Relaxed structures: Fm-3m Pt(111) on Imm2 Cu2GeTe3(121)

8 cells of Pt(111) on 1 of Cu2GeTe3(121), with [3-2-1] along [1-11]; the film is strained by −0.7% and −1.8% in the plane and +1.9% along its normal. The learned potential PET-MAD placed the film on the substrate, for up to three pairs of terminations. DFT then relaxed up to 6 Å on each side of the interface, with the rest of the substrate held and the rest of the film rigid, and the same atoms of each slab alone.

The interface (Cu8Ge4Pt48Te12), relaxed in r2SCAN+rVV10:
72
Lattice="7.2717 0 0 -1.1228 7.1905 0 0 0 38.4" pbc="T T F"
Te 2.93 6.664 6.946
Cu 0.718 7.133 7.809
Te 5.146 3.407 7.976
Cu 3.005 4.609 8.456
Ge 4.988 0.986 8.833
Te 0.079 0.035 9.459
Cu 6.057 4.715 9.94
Te 1.266 3.974 10.162
Cu 1.321 1.593 11.053
Te 3.718 0.776 11.254
Ge 2.569 5.351 11.943
Te 5.044 4.589 12.275
Cu 4.957 2.154 13.059
Te 0.111 1.323 13.289
Cu 6.011 6.113 14.049
Te 1.17 5.286 14.213
Ge 1.463 2.729 15.043
Te 3.941 2.03 15.438
Cu 2.547 6.735 15.731
Te 4.753 5.598 16.186
Te 0.014 2.605 17.3
Cu 4.827 3.422 17.701
Te 1.005 6.657 17.906
Ge 6.062 0.134 18.086
Pt 5.476 1.693 19.829
Pt 0.849 2.551 19.781
Pt 3.432 3.444 19.833
Pt 2.988 0.798 19.908
Pt 6.002 4.342 19.932
Pt 1.387 5.144 19.92
Pt 3.905 6.089 19.94
Pt -0.753 7.027 19.884
Pt 6.078 0.147 22.204
Pt 1.377 1.052 22.203
Pt 3.954 1.927 22.199
Pt 6.545 2.824 22.204
Pt 1.859 3.726 22.177
Pt 4.442 4.621 22.249
Pt -0.245 5.516 22.23
Pt 2.345 6.429 22.25
Pt 4.503 0.442 24.493
Pt -0.179 1.336 24.485
Pt 2.413 2.236 24.503
Pt 5.003 3.127 24.505
Pt 0.32 4.023 24.499
Pt 2.893 4.921 24.5
Pt 5.48 5.829 24.507
Pt 0.788 6.732 24.502
Pt 2.959 0.745 26.769
Pt 5.546 1.644 26.769
Pt 0.86 2.542 26.769
Pt 3.447 3.441 26.769
Pt 6.034 4.34 26.769
Pt 1.348 5.239 26.769
Pt 3.935 6.138 26.769
Pt -0.75 7.037 26.769
Pt 6.085 0.147 29.063
Pt 1.4 1.046 29.063
Pt 3.986 1.945 29.063
Pt 6.573 2.844 29.063
Pt 1.888 3.743 29.063
Pt 4.474 4.641 29.063
Pt -0.211 5.54 29.063
Pt 2.376 6.439 29.063
Pt 4.521 0.45 31.397
Pt -0.165 1.348 31.397
Pt 2.422 2.247 31.397
Pt 5.008 3.146 31.397
Pt 0.323 4.045 31.397
Pt 2.91 4.944 31.397
Pt 5.496 5.842 31.397
Pt 0.811 6.741 31.397

The strained slab of Fm-3m Pt(111) alone (Pt48), relaxed in r2SCAN+rVV10:
48
Lattice="7.2717 0 0 -1.1228 7.1905 0 0 0 25.6" pbc="T T F"
Pt 2.92 0.692 7.117
Pt 5.507 1.59 7.117
Pt 0.822 2.489 7.116
Pt 3.408 3.388 7.116
Pt 5.995 4.287 7.117
Pt 1.31 5.186 7.117
Pt 3.896 6.084 7.117
Pt -0.789 6.983 7.117
Pt 6.082 0.123 9.422
Pt 1.397 1.022 9.422
Pt 3.983 1.921 9.422
Pt 6.57 2.82 9.422
Pt 1.885 3.718 9.422
Pt 4.471 4.617 9.422
Pt -0.214 5.516 9.422
Pt 2.373 6.415 9.422
Pt 4.537 0.435 11.684
Pt -0.149 1.334 11.684
Pt 2.438 2.232 11.684
Pt 5.024 3.131 11.684
Pt 0.339 4.03 11.684
Pt 2.926 4.929 11.684
Pt 5.512 5.828 11.684
Pt 0.827 6.727 11.684
Pt 2.982 0.739 13.946
Pt 5.568 1.638 13.946
Pt 0.883 2.537 13.946
Pt 3.47 3.435 13.946
Pt 6.056 4.334 13.946
Pt 1.371 5.233 13.946
Pt 3.958 6.132 13.946
Pt -0.728 7.031 13.946
Pt 6.108 0.141 16.24
Pt 1.423 1.04 16.24
Pt 4.009 1.939 16.24
Pt 6.596 2.838 16.24
Pt 1.91 3.737 16.24
Pt 4.497 4.636 16.24
Pt -0.188 5.534 16.24
Pt 2.398 6.433 16.24
Pt 4.543 0.444 18.573
Pt -0.142 1.342 18.573
Pt 2.445 2.241 18.573
Pt 5.031 3.14 18.573
Pt 0.346 4.039 18.573
Pt 2.933 4.938 18.573
Pt 5.519 5.836 18.573
Pt 0.834 6.735 18.573
